Relaxed structures from a DFT study of Mn on Rh's site at the 1/2⟨110⟩ edge dislocation in Rh (Fm-3m)

They can include metastable forms and reference structures, such as a clean host or a free molecule. Learned potentials proposed many of the starting structures, and made any amorphous part.

The defect in the dipole's cell (MnRh743, net moment 1.9 μB), relaxed in PBEsol with the first 502 atoms held:
744
Lattice="41.6992 0 0 0.0692 26.1953 2.3156 0 0 9.2623" pbc="T T T"
Rh 16.78 1.034 0.742
Rh 36.153 1.019 0.745
Rh 14 1.176 0.719
Rh 11.214 1.309 0.691
Rh 22.491 7.32 0.716
Rh 25.157 7.276 0.715
Rh 27.825 7.275 0.715
Rh 30.493 7.317 0.715
Rh 19.832 7.403 0.717
Rh 33.156 7.396 0.716
Rh 17.188 7.516 0.725
Rh 35.806 7.503 0.72
Rh 38.43 7.634 0.739
Rh 25.084 0.738 0.801
Rh 27.861 0.737 0.801
Rh 22.314 0.795 0.788
Rh 30.628 0.792 0.788
Rh 19.55 0.901 0.766
Rh 33.389 0.894 0.767
Rh 14.578 7.658 0.751
Rh 12.017 7.824 0.811
Rh 41.007 7.792 0.788
Rh 1.848 7.905 0.868
Rh 4.384 7.889 0.949
Rh 9.481 7.899 0.9
Rh 6.939 7.875 0.963
Rh 7.033 3.547 1.344
Rh 12.718 3.399 1.441
Rh 1.308 3.503 1.411
Rh 9.903 3.521 1.391
Rh 4.162 3.551 1.354
Rh 23.942 16.073 1.432
Rh 26.51 16.068 1.42
Rh 29.078 16.066 1.433
Rh 23.738 2.932 1.529
Rh 26.478 2.904 1.532
Rh 29.216 2.93 1.529
Rh 20.998 3.008 1.517
Rh 31.953 3.004 1.519
Rh 18.252 3.119 1.499
Rh 34.696 3.109 1.502
Rh 37.447 3.234 1.481
Rh 15.493 3.253 1.474
Rh 40.213 3.371 1.452
Rh 21.224 9.548 1.485
Rh 23.859 9.484 1.477
Rh 26.498 9.463 1.474
Rh 29.138 9.481 1.477
Rh 31.776 9.541 1.483
Rh 18.597 9.649 1.496
Rh 34.407 9.638 1.492
Rh 15.987 9.783 1.515
Rh 37.022 9.764 1.509
Rh 13.395 9.936 1.548
Rh 21.361 16.123 1.467
Rh 31.661 16.115 1.47
Rh 34.248 16.243 1.51
Rh 18.775 16.253 1.508
Rh 16.181 16.405 1.539
Rh 10.809 10.058 1.59
Rh 13.569 16.535 1.557
Rh 5.607 5.671 1.94
Rh 2.731 5.662 2.002
Rh 8.459 5.662 1.965
Rh 11.401 5.601 2.108
Rh 25.235 18.293 2.093
Rh 27.79 18.286 2.097
Rh 16.992 5.339 2.244
Rh 35.967 5.327 2.25
Rh 14.24 5.472 2.208
Rh 38.702 5.452 2.223
Rh 41.498 5.583 2.156
Rh 22.575 11.704 2.241
Rh 25.194 11.664 2.229
Rh 27.812 11.662 2.229
Rh 30.432 11.698 2.241
Rh 22.695 18.273 2.163
Rh 30.329 18.262 2.172
Rh 20.159 18.365 2.249
Rh 22.426 5.138 2.272
Rh 25.132 5.09 2.277
Rh 27.836 5.09 2.277
Rh 30.541 5.136 2.273
Rh 19.714 5.225 2.262
Rh 33.25 5.219 2.264
Rh 19.958 11.789 2.258
Rh 33.052 11.78 2.257
Rh 17.351 11.916 2.278
Rh 35.662 11.901 2.276
Rh 14.754 12.065 2.305
Rh 12.157 12.201 2.336
Rh 32.866 18.359 2.256
Rh 17.592 18.531 2.305
Rh 14.976 18.669 2.328
Rh 18.145 25.012 2.33
Rh 34.92 25 2.33
Rh 15.367 25.154 2.306
Rh 12.598 25.284 2.283
Rh 23.721 24.787 2.385
Rh 26.539 24.764 2.396
Rh 29.353 24.784 2.384
Rh 20.931 24.876 2.357
Rh 32.139 24.871 2.355
Rh 15.391 1.105 3.046
Rh 37.538 1.086 3.05
Rh 12.607 1.247 3.021
Rh 9.82 1.358 2.991
Rh 23.824 7.293 3.031
Rh 26.491 7.27 3.03
Rh 29.16 7.291 3.031
Rh 21.16 7.357 3.032
Rh 31.826 7.352 3.031
Rh 34.484 7.447 3.033
Rh 18.507 7.456 3.035
Rh 15.878 7.583 3.05
Rh 37.122 7.566 3.042
Rh 21.312 13.932 3.018
Rh 23.912 13.874 2.99
Rh 26.507 13.86 2.98
Rh 29.102 13.869 2.991
Rh 31.704 13.924 3.019
Rh 34.305 14.039 3.05
Rh 26.473 0.73 3.118
Rh 20.932 0.843 3.093
Rh 23.698 0.76 3.112
Rh 29.246 0.758 3.112
Rh 32.009 0.839 3.093
Rh 18.166 0.966 3.069
Rh 34.77 0.955 3.071
Rh 13.291 7.742 3.093
Rh 39.725 7.71 3.074
Rh 0.58 7.864 3.14
Rh 18.713 14.05 3.051
Rh 16.117 14.2 3.079
Rh 13.514 14.338 3.102
Rh 16.527 20.783 3.133
Rh 13.798 20.905 3.111
Rh 3.115 7.908 3.229
Rh 10.748 7.88 3.169
Rh 19.302 20.645 3.183
Rh 33.753 20.635 3.176
Rh 5.66 7.875 3.282
Rh 8.213 7.888 3.255
Rh 22.202 20.537 3.324
Rh 30.872 20.53 3.307
Rh 25.11 20.503 3.421
Rh 27.954 20.499 3.417
Rh 2.727 3.541 3.696
Rh 5.598 3.55 3.658
Rh 8.47 3.543 3.677
Rh 11.318 3.47 3.736
Rh 25.227 16.07 3.738
Rh 27.792 16.065 3.739
Rh 25.108 2.911 3.847
Rh 27.847 2.91 3.847
Rh 22.369 2.965 3.84
Rh 30.584 2.962 3.841
Rh 19.627 3.06 3.824
Rh 33.324 3.054 3.827
Rh 16.875 3.184 3.803
Rh 36.07 3.17 3.808
Rh 14.108 3.325 3.774
Rh 38.828 3.302 3.783
Rh 41.604 3.441 3.75
Rh 22.541 9.511 3.796
Rh 25.179 9.468 3.791
Rh 27.818 9.467 3.79
Rh 30.457 9.506 3.795
Rh 19.909 9.594 3.805
Rh 33.093 9.586 3.803
Rh 17.29 9.713 3.82
Rh 35.717 9.698 3.815
Rh 38.323 9.835 3.837
Rh 14.689 9.859 3.846
Rh 22.653 16.088 3.763
Rh 30.368 16.08 3.765
Rh 20.069 16.18 3.804
Rh 32.954 16.171 3.806
Rh 17.48 16.331 3.841
Rh 12.102 10.006 3.884
Rh 9.517 10.087 3.924
Rh 14.877 16.474 3.865
Rh 20.824 22.717 3.941
Rh 32.239 22.713 3.938
Rh 18.038 22.864 3.904
Rh 15.274 23.003 3.876
Rh 23.664 22.631 3.999
Rh 26.537 22.621 4.026
Rh 29.408 22.625 3.994
Rh 9.921 5.642 4.338
Rh 4.181 5.672 4.271
Rh 7.027 5.668 4.258
Rh 1.252 5.631 4.398
Rh 23.962 18.278 4.437
Rh 26.513 18.297 4.4
Rh 29.061 18.266 4.444
Rh 15.623 5.404 4.545
Rh 12.839 5.542 4.488
Rh 40.089 5.519 4.515
Rh 26.503 11.659 4.543
Rh 21.428 18.301 4.524
Rh 31.596 18.293 4.532
Rh 23.779 5.109 4.591
Rh 26.484 5.084 4.593
Rh 29.188 5.107 4.591
Rh 21.071 5.178 4.583
Rh 31.895 5.173 4.585
Rh 18.355 5.279 4.57
Rh 34.607 5.27 4.573
Rh 37.33 5.388 4.554
Rh 21.266 11.741 4.565
Rh 23.885 11.679 4.55
Rh 29.122 11.675 4.55
Rh 31.743 11.733 4.564
Rh 18.653 11.848 4.583
Rh 34.359 11.836 4.581
Rh 16.052 11.989 4.606
Rh 13.456 12.138 4.636
Rh 18.882 18.449 4.597
Rh 16.289 18.604 4.635
Rh 16.755 25.083 4.633
Rh 13.981 25.221 4.61
Rh 22.324 24.823 4.688
Rh 25.126 24.769 4.709
Rh 27.951 24.767 4.708
Rh 30.748 24.82 4.686
Rh 19.538 24.941 4.658
Rh 33.53 24.933 4.658
Rh 11.214 1.309 5.322
Rh 22.491 7.32 5.347
Rh 25.157 7.276 5.346
Rh 27.825 7.275 5.346
Rh 30.493 7.317 5.347
Rh 19.832 7.403 5.348
Rh 33.156 7.396 5.347
Rh 22.613 13.896 5.318
Rh 25.21 13.864 5.298
Rh 27.803 13.86 5.298
Rh 30.403 13.889 5.319
Rh 20.012 13.984 5.35
Rh 25.084 0.738 5.432
Rh 27.861 0.737 5.432
Rh 22.314 0.795 5.419
Rh 30.628 0.792 5.419
Rh 19.55 0.901 5.397
Rh 33.389 0.894 5.398
Rh 16.78 1.034 5.373
Rh 36.153 1.019 5.376
Rh 14 1.176 5.35
Rh 17.188 7.516 5.356
Rh 35.806 7.503 5.351
Rh 38.43 7.634 5.37
Rh 14.578 7.658 5.382
Rh 12.017 7.824 5.443
Rh 41.007 7.792 5.419
Rh 33.005 13.975 5.351
Rh 17.415 14.124 5.381
Rh 14.817 14.272 5.407
Rh 15.16 20.847 5.436
Rh 1.848 7.905 5.5
Rh 9.481 7.899 5.531
Rh 32.336 20.574 5.542
Rh 17.906 20.715 5.468
Rh 4.384 7.889 5.58
Rh 6.939 7.875 5.594
Rh 20.728 20.582 5.555
Rh 23.672 20.511 5.707
Rh 26.531 20.5 5.743
Rh 29.397 20.505 5.696
Rh 1.308 3.503 6.042
Rh 7.033 3.547 5.975
Rh 9.903 3.521 6.022
Rh 4.162 3.551 5.985
Rh 20.998 3.008 6.148
Rh 18.252 3.119 6.13
Rh 34.696 3.109 6.133
Rh 37.447 3.234 6.112
Rh 15.493 3.252 6.105
Rh 12.718 3.399 6.072
Rh 40.213 3.371 6.083
Rh 21.224 9.548 6.116
Rh 23.859 9.484 6.108
Rh 26.498 9.463 6.105
Rh 29.138 9.481 6.108
Rh 31.776 9.541 6.114
Rh 18.597 9.649 6.127
Rh 34.407 9.638 6.123
Rh 15.987 9.783 6.147
Rh 37.022 9.764 6.14
Rh 21.361 16.123 6.098
Rh 23.942 16.073 6.063
Rh 26.51 16.068 6.051
Rh 29.078 16.066 6.064
Rh 31.661 16.115 6.101
Rh 34.248 16.243 6.141
Rh 18.775 16.253 6.139
Rh 23.738 2.932 6.16
Rh 26.478 2.904 6.163
Rh 29.216 2.93 6.161
Rh 31.953 3.004 6.15
Rh 13.395 9.936 6.179
Rh 10.809 10.058 6.221
Rh 16.181 16.405 6.17
Rh 13.569 16.535 6.188
Rh 19.427 22.79 6.237
Rh 33.633 22.782 6.235
Rh 16.654 22.935 6.205
Rh 13.897 23.066 6.181
Rh 25.101 22.624 6.336
Rh 27.972 22.62 6.333
Rh 22.235 22.659 6.284
Rh 30.832 22.655 6.279
Rh 2.731 5.662 6.633
Rh 5.607 5.671 6.571
Rh 8.459 5.662 6.597
Rh 11.401 5.601 6.739
Rh 25.235 18.293 6.724
Rh 27.79 18.286 6.728
Rh 14.24 5.472 6.839
Rh 41.498 5.583 6.787
Rh 22.695 18.273 6.794
Rh 30.329 18.262 6.803
Rh 22.426 5.138 6.903
Rh 25.132 5.09 6.908
Rh 27.836 5.09 6.908
Rh 30.541 5.136 6.904
Rh 19.714 5.225 6.893
Rh 33.25 5.219 6.895
Rh 16.992 5.339 6.875
Rh 35.967 5.327 6.881
Rh 38.702 5.452 6.854
Rh 22.575 11.704 6.872
Rh 25.194 11.664 6.86
Rh 27.812 11.662 6.861
Rh 30.432 11.698 6.872
Rh 19.958 11.789 6.889
Rh 33.052 11.78 6.888
Rh 17.351 11.916 6.909
Rh 35.662 11.901 6.907
Rh 14.754 12.065 6.936
Rh 20.159 18.365 6.88
Rh 32.866 18.359 6.887
Rh 17.592 18.531 6.936
Rh 15.367 25.154 6.937
Rh 12.598 25.284 6.914
Rh 12.157 12.201 6.967
Rh 14.976 18.669 6.959
Rh 23.721 24.787 7.016
Rh 26.539 24.764 7.027
Rh 29.353 24.784 7.015
Rh 20.931 24.876 6.988
Rh 32.139 24.871 6.986
Rh 18.145 25.012 6.961
Rh 34.92 25 6.961
Rh 9.82 1.358 7.622
Rh 21.312 13.932 7.649
Rh 23.912 13.874 7.621
Rh 26.507 13.86 7.611
Rh 29.102 13.869 7.622
Rh 31.704 13.924 7.65
Rh 26.473 0.73 7.749
Rh 20.932 0.843 7.724
Rh 23.698 0.76 7.743
Rh 29.246 0.758 7.742
Rh 32.009 0.839 7.724
Rh 18.166 0.966 7.7
Rh 34.77 0.955 7.702
Rh 15.391 1.105 7.677
Rh 37.538 1.086 7.681
Rh 12.607 1.247 7.652
Rh 23.824 7.293 7.662
Rh 26.491 7.27 7.661
Rh 29.16 7.291 7.662
Rh 21.16 7.357 7.663
Rh 31.826 7.352 7.662
Rh 34.484 7.447 7.663
Rh 18.507 7.456 7.666
Rh 15.878 7.583 7.681
Rh 37.122 7.566 7.673
Rh 13.291 7.742 7.723
Rh 39.725 7.71 7.705
Rh 34.305 14.039 7.682
Rh 18.713 14.05 7.682
Rh 16.117 14.2 7.711
Rh 13.514 14.338 7.733
Rh 13.798 20.905 7.742
Rh 0.58 7.864 7.771
Rh 10.748 7.88 7.8
Rh 19.302 20.645 7.814
Rh 33.753 20.635 7.808
Rh 16.527 20.783 7.764
Rh 3.115 7.909 7.86
Rh 5.66 7.875 7.913
Rh 8.213 7.888 7.885
Rh 30.872 20.53 7.938
Rh 22.202 20.537 7.955
Rh 27.955 20.499 8.048
Rh 25.11 20.503 8.052
Rh 2.727 3.541 8.327
Rh 5.598 3.55 8.288
Rh 8.47 3.543 8.308
Rh 16.874 3.183 8.434
Rh 36.07 3.17 8.439
Rh 14.108 3.325 8.405
Rh 38.828 3.302 8.414
Rh 41.604 3.441 8.381
Rh 11.318 3.469 8.366
Rh 22.541 9.511 8.427
Rh 25.179 9.468 8.421
Rh 27.818 9.467 8.421
Rh 30.457 9.506 8.426
Rh 19.909 9.594 8.436
Rh 33.093 9.586 8.434
Rh 35.717 9.698 8.446
Rh 22.653 16.088 8.394
Rh 25.227 16.07 8.369
Rh 27.792 16.065 8.37
Rh 30.368 16.08 8.396
Rh 20.069 16.18 8.434
Rh 32.954 16.171 8.437
Rh 25.108 2.911 8.478
Rh 27.847 2.91 8.478
Rh 22.369 2.965 8.471
Rh 30.584 2.962 8.472
Rh 19.627 3.06 8.455
Rh 33.324 3.054 8.457
Rh 17.29 9.713 8.451
Rh 38.323 9.835 8.468
Rh 14.689 9.859 8.477
Rh 12.102 10.006 8.515
Rh 17.48 16.331 8.471
Rh 14.877 16.474 8.496
Rh 18.038 22.864 8.535
Rh 15.274 23.003 8.507
Rh 9.517 10.087 8.555
Rh 23.664 22.631 8.631
Rh 29.408 22.625 8.625
Rh 20.824 22.717 8.572
Rh 32.239 22.713 8.569
Rh 26.537 22.621 8.657
Rh 4.181 5.672 8.902
Rh 7.027 5.668 8.889
Rh 1.251 5.631 9.029
Rh 9.921 5.642 8.969
Rh 26.513 18.297 9.031
Rh 12.839 5.542 9.119
Rh 40.089 5.519 9.145
Rh 23.962 18.278 9.068
Rh 29.061 18.266 9.075
Rh 23.779 5.109 9.221
Rh 26.484 5.084 9.224
Rh 29.188 5.107 9.222
Rh 21.071 5.178 9.214
Rh 31.895 5.173 9.216
Rh 18.355 5.279 9.201
Rh 34.607 5.27 9.204
Rh 15.623 5.404 9.176
Rh 37.33 5.388 9.185
Rh 21.266 11.741 9.196
Rh 23.885 11.679 9.181
Rh 26.503 11.659 9.174
Rh 29.122 11.675 9.181
Rh 31.743 11.733 9.195
Rh 18.653 11.848 9.214
Rh 34.359 11.836 9.212
Rh 16.052 11.989 9.237
Rh 21.428 18.301 9.155
Rh 31.596 18.293 9.163
Rh 18.882 18.449 9.228
Rh 13.981 25.221 9.241
Rh 13.456 12.138 9.266
Rh 16.289 18.604 9.266
Rh 22.324 24.823 9.319
Rh 25.126 24.769 9.34
Rh 27.95 24.767 9.339
Rh 30.748 24.82 9.317
Rh 19.538 24.941 9.289
Rh 33.53 24.933 9.288
Rh 16.755 25.083 9.264
Rh 22.613 13.896 9.949
Rh 25.21 13.864 9.928
Rh 27.803 13.861 9.929
Rh 30.403 13.889 9.95
Rh 20.012 13.984 9.981
Rh 33.005 13.975 9.982
Rh 17.415 14.124 10.012
Rh 14.817 14.272 10.038
Rh 17.906 20.715 10.099
Rh 15.16 20.847 10.066
Rh 20.728 20.582 10.186
Rh 32.336 20.574 10.173
Rh 23.673 20.511 10.338
Rh 29.397 20.505 10.327
Rh 26.531 20.5 10.374
Rh 16.654 22.935 10.836
Rh 13.897 23.066 10.812
Rh 22.235 22.659 10.915
Rh 30.833 22.655 10.91
Rh 19.427 22.79 10.867
Rh 33.633 22.782 10.866
Rh 25.101 22.624 10.966
Rh 27.972 22.619 10.964
Rh 38.925 1.153 0.724
Rh 0.006 1.285 0.7
Rh 2.791 1.379 0.672
Rh 5.601 1.407 0.656
Rh 8.422 1.389 0.664
Rh 39.621 9.911 1.538
Rh 36.845 16.39 1.54
Rh 0.509 10.044 1.577
Rh 3.093 10.104 1.613
Rh 5.663 10.103 1.631
Rh 8.229 10.101 1.623
Rh 39.46 16.52 1.559
Rh 0.39 16.621 1.57
Rh 10.94 16.633 1.567
Rh 3.026 16.688 1.574
Rh 5.663 16.709 1.579
Rh 8.301 16.693 1.575
Rh 7.061 25.435 2.25
Rh 38.263 12.043 2.299
Rh 40.863 12.184 2.329
Rh 35.439 18.519 2.308
Rh 38.058 18.653 2.329
Rh 12.329 18.78 2.334
Rh 40.71 18.763 2.335
Rh 6.997 18.897 2.336
Rh 9.668 18.858 2.334
Rh 37.694 25.135 2.308
Rh 40.459 25.262 2.288
Rh 1.52 25.368 2.266
Rh 4.286 25.43 2.252
Rh 9.833 25.385 2.261
Rh 1.766 12.274 2.359
Rh 4.365 12.309 2.383
Rh 6.958 12.311 2.387
Rh 9.555 12.281 2.368
Rh 1.678 18.846 2.354
Rh 4.324 18.892 2.353
Rh 40.315 1.221 3.028
Rh 1.398 1.339 3.001
Rh 4.191 1.401 2.977
Rh 7.014 1.403 2.973
Rh 36.904 14.183 3.077
Rh 39.507 14.32 3.098
Rh 0.422 14.423 3.115
Rh 10.9 14.44 3.119
Rh 3.044 14.496 3.133
Rh 5.664 14.509 3.138
Rh 8.281 14.497 3.134
Rh 36.521 20.767 3.131
Rh 39.249 20.886 3.112
Rh 0.265 20.984 3.101
Rh 2.968 21.043 3.102
Rh 11.083 21.004 3.098
Rh 5.667 21.084 3.091
Rh 8.373 21.066 3.092
Rh 35.546 16.318 3.842
Rh 1.57 23.196 3.844
Rh 9.781 23.215 3.841
Rh 4.302 23.254 3.836
Rh 7.04 23.261 3.836
Rh 40.915 9.983 3.872
Rh 1.802 10.085 3.912
Rh 4.379 10.106 3.942
Rh 6.945 10.101 3.946
Rh 38.15 16.457 3.865
Rh 12.255 16.589 3.878
Rh 40.775 16.575 3.878
Rh 1.715 16.673 3.891
Rh 4.336 16.719 3.897
Rh 6.981 16.707 3.892
Rh 9.622 16.667 3.887
Rh 35.019 22.852 3.903
Rh 37.779 22.985 3.877
Rh 12.523 23.124 3.856
Rh 40.529 23.102 3.858
Rh 36.964 11.971 4.602
Rh 39.562 12.115 4.629
Rh 34.148 18.441 4.602
Rh 36.747 18.589 4.638
Rh 13.653 18.728 4.647
Rh 39.378 18.711 4.649
Rh 36.308 25.068 4.634
Rh 39.077 25.2 4.613
Rh 0.141 25.319 4.591
Rh 11.216 25.34 4.586
Rh 2.902 25.403 4.573
Rh 5.673 25.44 4.564
Rh 8.449 25.417 4.569
Rh 0.464 12.235 4.66
Rh 10.856 12.248 4.668
Rh 3.066 12.302 4.689
Rh 5.662 12.311 4.703
Rh 8.256 12.3 4.695
Rh 0.356 18.809 4.651
Rh 10.996 18.824 4.65
Mn 3 18.874 4.651
Rh 5.646 18.901 4.652
Rh 8.337 18.883 4.651
Rh 0.006 1.284 5.331
Rh 2.791 1.378 5.303
Rh 5.601 1.406 5.287
Rh 8.42 1.388 5.295
Rh 38.927 1.152 5.354
Rh 35.604 14.11 5.38
Rh 38.205 14.254 5.404
Rh 12.208 14.395 5.426
Rh 40.815 14.38 5.422
Rh 1.734 14.468 5.439
Rh 9.59 14.474 5.443
Rh 37.887 20.83 5.435
Rh 40.609 20.938 5.42
Rh 1.628 21.01 5.404
Rh 9.728 21.041 5.41
Rh 12.439 20.958 5.419
Rh 4.308 21.062 5.4
Rh 7.019 21.081 5.405
Rh 4.352 14.51 5.451
Rh 6.97 14.511 5.453
Rh 35.146 20.702 5.464
Rh 39.62 9.91 6.169
Rh 0.509 10.043 6.207
Rh 3.093 10.103 6.245
Rh 36.845 16.39 6.171
Rh 39.46 16.521 6.188
Rh 0.392 16.622 6.196
Rh 10.94 16.633 6.198
Rh 3.026 16.7 6.194
Rh 5.661 16.711 6.206
Rh 8.302 16.693 6.204
Rh 36.401 22.92 6.205
Rh 39.154 23.046 6.182
Rh 0.196 23.157 6.166
Rh 2.936 23.231 6.152
Rh 8.413 23.245 6.153
Rh 11.152 23.174 6.163
Rh 5.676 23.27 6.151
Rh 5.663 10.103 6.262
Rh 8.229 10.099 6.254
Rh 38.263 12.043 6.93
Rh 35.439 18.519 6.94
Rh 1.677 18.846 6.949
Rh 4.323 18.893 6.949
Rh 37.694 25.135 6.939
Rh 40.461 25.26 6.917
Rh 1.521 25.367 6.897
Rh 4.285 25.429 6.882
Rh 7.06 25.433 6.88
Rh 9.833 25.385 6.892
Rh 40.862 12.182 6.959
Rh 1.765 12.274 6.99
Rh 4.366 12.309 7.014
Rh 6.958 12.309 7.017
Rh 9.555 12.281 6.999
Rh 38.058 18.653 6.962
Rh 12.329 18.78 6.965
Rh 40.709 18.764 6.967
Rh 6.997 18.898 6.967
Rh 9.668 18.858 6.968
Rh 1.398 1.339 7.632
Rh 4.191 1.401 7.608
Rh 7.014 1.403 7.604
Rh 40.315 1.221 7.659
Rh 36.904 14.183 7.708
Rh 39.508 14.32 7.729
Rh 0.424 14.429 7.746
Rh 39.25 20.886 7.741
Rh 0.263 20.985 7.727
Rh 11.083 21.004 7.729
Rh 2.967 21.054 7.722
Rh 5.669 21.085 7.717
Rh 8.372 21.067 7.721
Rh 10.9 14.44 7.75
Rh 3.044 14.489 7.765
Rh 5.661 14.514 7.769
Rh 8.28 14.497 7.764
Rh 36.521 20.767 7.762
Rh 40.914 9.983 8.503
Rh 1.802 10.085 8.543
Rh 35.545 16.318 8.473
Rh 38.15 16.457 8.497
Rh 12.256 16.589 8.509
Rh 40.773 16.574 8.509
Rh 1.708 16.66 8.517
Rh 4.344 16.705 8.522
Rh 6.983 16.706 8.522
Rh 9.622 16.668 8.518
Rh 35.019 22.852 8.534
Rh 37.779 22.985 8.508
Rh 12.523 23.124 8.487
Rh 40.527 23.103 8.49
Rh 1.567 23.197 8.471
Rh 9.782 23.215 8.472
Rh 4.304 23.255 8.464
Rh 7.043 23.262 8.467
Rh 4.38 10.106 8.572
Rh 6.945 10.101 8.577
Rh 36.964 11.971 9.233
Rh 34.146 18.441 9.233
Rh 39.077 25.2 9.245
Rh 0.14 25.319 9.223
Rh 11.216 25.34 9.218
Rh 2.902 25.403 9.206
Rh 5.673 25.439 9.196
Rh 8.449 25.417 9.2
Rh 39.562 12.116 9.26
Rh 0.463 12.236 9.29
Rh 10.856 12.248 9.299
Rh 3.066 12.3 9.318
Rh 5.662 12.312 9.333
Rh 8.256 12.3 9.326
Rh 36.742 18.589 9.269
Rh 13.656 18.728 9.279
Rh 39.377 18.711 9.281
Rh 0.332 18.808 9.283
Rh 11.001 18.823 9.282
Rh 3 18.874 9.283
Rh 5.671 18.901 9.283
Rh 8.337 18.883 9.282
Rh 36.308 25.068 9.266
Rh 35.604 14.11 10.011
Rh 38.205 14.254 10.035
Rh 1.616 21.023 10.042
Rh 9.728 21.041 10.04
Rh 12.44 20.958 10.05
Rh 4.318 21.074 10.037
Rh 7.021 21.082 10.037
Rh 12.208 14.395 10.057
Rh 40.814 14.379 10.053
Rh 1.733 14.467 10.073
Rh 4.354 14.509 10.085
Rh 6.972 14.51 10.084
Rh 9.59 14.474 10.074
Rh 35.146 20.702 10.095
Rh 37.887 20.829 10.066
Rh 40.606 20.939 10.052
Rh 36.401 22.92 10.836
Rh 39.154 23.046 10.814
Rh 0.201 23.154 10.797
Rh 2.936 23.236 10.782
Rh 8.412 23.245 10.784
Rh 11.152 23.174 10.794
Rh 5.671 23.265 10.782
